Relaxed structures from a DFT study of HNEt2 adsorbed on bare Ir(111)

They can include metastable forms and reference structures, such as a clean host or a free molecule. Learned potentials proposed many of the starting structures, and made any amorphous part.

A slab (C4H11Ir64N), relaxed in r2SCAN+rVV10 with the first 32 atoms held:
80
Lattice="10.8437 0 0 -5.4218 9.3909 0 0 0 28" pbc="T T F"
Ir 0 1.565 5
Ir 2.711 1.565 5
Ir 5.422 1.565 5
Ir 8.133 1.565 5
Ir -1.355 3.913 5
Ir 1.355 3.913 5
Ir 4.066 3.913 5
Ir 6.777 3.913 5
Ir -2.711 6.261 5
Ir 0 6.261 5
Ir 2.711 6.261 5
Ir 5.422 6.261 5
Ir -4.066 8.608 5
Ir -1.355 8.608 5
Ir 1.355 8.608 5
Ir 4.066 8.608 5
Ir 1.355 0.783 7.213
Ir 4.066 0.783 7.213
Ir 6.777 0.783 7.213
Ir 9.488 0.783 7.213
Ir 0 3.13 7.213
Ir 2.711 3.13 7.213
Ir 5.422 3.13 7.213
Ir 8.133 3.13 7.213
Ir -1.355 5.478 7.213
Ir 1.355 5.478 7.213
Ir 4.066 5.478 7.213
Ir 6.777 5.478 7.213
Ir -2.711 7.826 7.213
Ir 0 7.826 7.213
Ir 2.711 7.826 7.213
Ir 5.422 7.826 7.213
Ir -1.348 2.346 9.388
Ir 1.359 2.346 9.388
Ir 4.072 2.345 9.391
Ir 6.783 2.344 9.391
Ir -2.702 4.694 9.39
Ir 0.008 4.704 9.413
Ir 2.713 4.695 9.389
Ir 5.427 4.692 9.39
Ir -4.059 7.04 9.389
Ir -1.338 7.032 9.42
Ir 1.352 7.032 9.417
Ir 4.07 7.04 9.387
Ir -5.415 9.386 9.388
Ir -2.705 9.387 9.39
Ir 0.007 9.383 9.392
Ir 2.716 9.385 9.387
Ir -1.363 3.894 11.55
Ir 0.005 1.56 11.563
Ir 2.712 1.564 11.563
Ir 5.426 1.567 11.563
Ir 8.138 1.56 11.563
Ir 1.38 3.895 11.56
Ir 4.072 3.91 11.566
Ir 6.779 3.907 11.563
Ir -2.733 6.255 11.561
Ir 2.737 6.251 11.562
Ir 5.424 6.258 11.563
Ir -4.065 8.607 11.563
Ir -1.362 8.626 11.56
Ir 1.367 8.621 11.555
Ir 4.074 8.605 11.562
Ir -0.006 6.261 11.687
H -0.781 4.241 13.802
N 0.002 6.194 13.883
H 0.984 5.954 14.028
H -0.951 8.071 13.979
H 1.556 8.49 13.956
C -0.803 5.097 14.491
H -1.838 5.443 14.536
C -0.258 7.486 14.597
C 1.009 8.253 14.88
H 0.773 9.202 15.364
H -0.777 7.258 15.531
H 1.685 7.686 15.526
H 0.752 4.264 15.729
C -0.262 4.657 15.837
H -0.887 3.855 16.234
H -0.245 5.464 16.572

A slab (C4H11Ir64N), relaxed in r2SCAN+rVV10 with the first 32 atoms held:
80
Lattice="10.8437 0 0 -5.4218 9.3909 0 0 0 28" pbc="T T F"
Ir 0 1.565 5
Ir 2.711 1.565 5
Ir 5.422 1.565 5
Ir 8.133 1.565 5
Ir -1.355 3.913 5
Ir 1.355 3.913 5
Ir 4.066 3.913 5
Ir 6.777 3.913 5
Ir -2.711 6.261 5
Ir 0 6.261 5
Ir 2.711 6.261 5
Ir 5.422 6.261 5
Ir -4.066 8.608 5
Ir -1.355 8.608 5
Ir 1.355 8.608 5
Ir 4.066 8.608 5
Ir 1.355 0.783 7.213
Ir 4.066 0.783 7.213
Ir 6.777 0.783 7.213
Ir 9.488 0.783 7.213
Ir 0 3.13 7.213
Ir 2.711 3.13 7.213
Ir 5.422 3.13 7.213
Ir 8.133 3.13 7.213
Ir -1.355 5.478 7.213
Ir 1.355 5.478 7.213
Ir 4.066 5.478 7.213
Ir 6.777 5.478 7.213
Ir -2.711 7.826 7.213
Ir 0 7.826 7.213
Ir 2.711 7.826 7.213
Ir 5.422 7.826 7.213
Ir -1.35 2.344 9.392
Ir 1.362 2.344 9.387
Ir 4.074 2.346 9.391
Ir 6.784 2.344 9.393
Ir -2.707 4.691 9.392
Ir 0.006 4.689 9.388
Ir 2.716 4.698 9.403
Ir 5.426 4.693 9.393
Ir -4.062 7.039 9.391
Ir -1.352 7.042 9.388
Ir 1.356 7.037 9.402
Ir 4.066 7.039 9.399
Ir -5.417 9.387 9.389
Ir -2.705 9.388 9.388
Ir 0.011 9.385 9.403
Ir 2.713 9.384 9.4
Ir 0.007 1.563 11.564
Ir 2.716 1.563 11.564
Ir 5.423 1.573 11.563
Ir 8.143 1.571 11.564
Ir -1.351 3.911 11.566
Ir 1.352 3.903 11.56
Ir 4.078 3.902 11.562
Ir 6.783 3.911 11.567
Ir -2.706 6.257 11.565
Ir -0.01 6.25 11.556
Ir 2.727 6.252 11.592
Ir 5.438 6.259 11.566
Ir -4.06 8.607 11.564
Ir -1.362 8.602 11.561
Ir 1.363 8.619 11.593
Ir 4.087 8.614 11.56
H 2.58 6.258 13.527
H 1.287 8.499 13.524
H 1.399 4.249 14.478
H -1.043 8.486 14.477
H 0.277 6.424 14.555
H 5.229 0.62 14.723
H 3.143 4.219 14.729
C 2.304 6.192 14.666
C 1.092 8.294 14.664
N 1.105 6.902 14.907
C 2.223 4.729 15.017
C -0.214 8.96 15.014
H 3.145 6.707 15.137
H 1.96 8.765 15.133
H 2.06 4.601 16.089
H -0.405 8.886 16.086

A slab (C4H11Ir64N), relaxed in rev-vdW-DF2 with the first 32 atoms held:
80
Lattice="10.9141 0 0 -5.4571 9.4519 0 0 0 28.182" pbc="T T F"
Ir 0 1.575 5.033
Ir 2.729 1.575 5.033
Ir 5.457 1.575 5.033
Ir 8.186 1.575 5.033
Ir -1.364 3.938 5.033
Ir 1.364 3.938 5.033
Ir 4.092 3.938 5.033
Ir 6.821 3.938 5.033
Ir -2.729 6.302 5.033
Ir 0 6.302 5.033
Ir 2.729 6.302 5.033
Ir 5.457 6.302 5.033
Ir -4.092 8.664 5.033
Ir -1.364 8.664 5.033
Ir 1.364 8.664 5.033
Ir 4.092 8.664 5.033
Ir 1.364 0.788 7.26
Ir 4.092 0.788 7.26
Ir 6.821 0.788 7.26
Ir 9.55 0.788 7.26
Ir 0 3.15 7.26
Ir 2.729 3.15 7.26
Ir 5.457 3.15 7.26
Ir 8.186 3.15 7.26
Ir -1.364 5.514 7.26
Ir 1.364 5.514 7.26
Ir 4.092 5.514 7.26
Ir 6.821 5.514 7.26
Ir -2.729 7.877 7.26
Ir 0 7.877 7.26
Ir 2.729 7.877 7.26
Ir 5.457 7.877 7.26
Ir -1.359 2.36 9.449
Ir 1.369 2.359 9.448
Ir 6.827 2.358 9.447
Ir -2.722 4.724 9.448
Ir 2.732 9.449 9.449
Ir 4.099 2.357 9.451
Ir 0.004 4.727 9.451
Ir 2.733 4.724 9.452
Ir 5.462 4.723 9.451
Ir -4.085 7.088 9.45
Ir -1.361 7.103 9.481
Ir 1.365 7.089 9.452
Ir 4.097 7.086 9.451
Ir -5.45 9.449 9.451
Ir -2.713 9.446 9.475
Ir -0.007 9.445 9.476
Ir 0.002 1.576 11.639
Ir 2.727 1.598 11.636
Ir 5.463 1.595 11.634
Ir 8.189 1.575 11.639
Ir -1.363 3.933 11.638
Ir 1.368 3.934 11.638
Ir 4.097 3.939 11.64
Ir 6.826 3.935 11.64
Ir -2.738 6.283 11.631
Ir 0.015 6.28 11.635
Ir 2.736 6.299 11.64
Ir 5.458 6.297 11.638
Ir -4.111 8.661 11.631
Ir 1.39 8.664 11.633
Ir 4.096 8.664 11.639
Ir -1.357 8.649 11.758
H 4.043 0.428 13.969
H -3.474 8.749 14.011
N -1.386 8.849 13.961
H -0.131 6.378 14.067
H 0.707 8.801 14.085
H -2.661 7.28 14.557
C -2.634 8.377 14.628
C -0.142 8.459 14.705
C -0.025 6.977 14.993
H 0.974 6.766 15.4
H -0.111 9.039 15.643
H -0.776 6.619 15.711
H 2.727 0.521 16.103
C -2.795 8.874 16.057
H -3.79 8.585 16.423
H -2.048 8.452 16.745

A slab (C4H11Ir64N), relaxed in vdW-DF2 with the first 32 atoms held:
80
Lattice="11.2731 0 0 -5.6365 9.7628 0 0 0 29.1088" pbc="T T F"
Ir 0 1.627 5.198
Ir 2.818 1.627 5.198
Ir 5.637 1.627 5.198
Ir 8.455 1.627 5.198
Ir -1.409 4.068 5.198
Ir 1.409 4.068 5.198
Ir 4.227 4.068 5.198
Ir 7.045 4.068 5.198
Ir -2.818 6.509 5.198
Ir 0 6.509 5.198
Ir 2.818 6.509 5.198
Ir 5.637 6.509 5.198
Ir -4.227 8.949 5.198
Ir -1.409 8.949 5.198
Ir 1.409 8.949 5.198
Ir 4.227 8.949 5.198
Ir 1.409 0.814 7.499
Ir 4.227 0.814 7.499
Ir 7.045 0.814 7.499
Ir 9.864 0.814 7.499
Ir 0 3.254 7.499
Ir 2.818 3.254 7.499
Ir 5.637 3.254 7.499
Ir 8.455 3.254 7.499
Ir -1.409 5.695 7.499
Ir 1.409 5.695 7.499
Ir 4.227 5.695 7.499
Ir 7.045 5.695 7.499
Ir -2.818 8.136 7.499
Ir 0 8.136 7.499
Ir 2.818 8.136 7.499
Ir 5.637 8.136 7.499
Ir 0.004 0 9.755
Ir 8.454 0 9.753
Ir -1.407 2.441 9.755
Ir 1.411 2.438 9.753
Ir 4.23 2.434 9.757
Ir 7.048 2.437 9.752
Ir -2.814 4.883 9.753
Ir 0 4.885 9.756
Ir 2.82 4.881 9.757
Ir 5.638 4.88 9.757
Ir -4.221 7.324 9.756
Ir -1.409 7.345 9.797
Ir 1.406 7.325 9.756
Ir 4.229 7.321 9.756
Ir -2.805 9.758 9.786
Ir -0.013 9.756 9.79
Ir 0 1.629 12.02
Ir 8.456 1.628 12.02
Ir 2.813 1.657 12.017
Ir 5.642 1.653 12.013
Ir -1.409 4.064 12.02
Ir 1.411 4.065 12.02
Ir 4.23 4.07 12.021
Ir 7.049 4.065 12.022
Ir -2.831 6.488 12.012
Ir 0.016 6.483 12.013
Ir 2.825 6.507 12.022
Ir 5.636 6.505 12.02
Ir -4.255 8.947 12.008
Ir 1.441 8.95 12.01
Ir 4.229 8.95 12.02
Ir -1.4 8.931 12.175
H 4.109 0.42 14.477
H -3.539 8.953 14.546
N -1.451 9.163 14.488
H 0.649 9.22 14.638
H -0.043 6.75 14.685
H -2.663 7.556 15.144
C -2.698 8.645 15.17
C -0.173 8.853 15.255
C 0.026 7.372 15.582
H 1.026 7.236 15.999
H -0.181 9.445 16.175
H -0.698 7.004 16.311
H 2.743 0.51 16.609
C -2.9 9.179 16.596
H -3.875 8.848 16.96
H -2.143 8.819 17.295
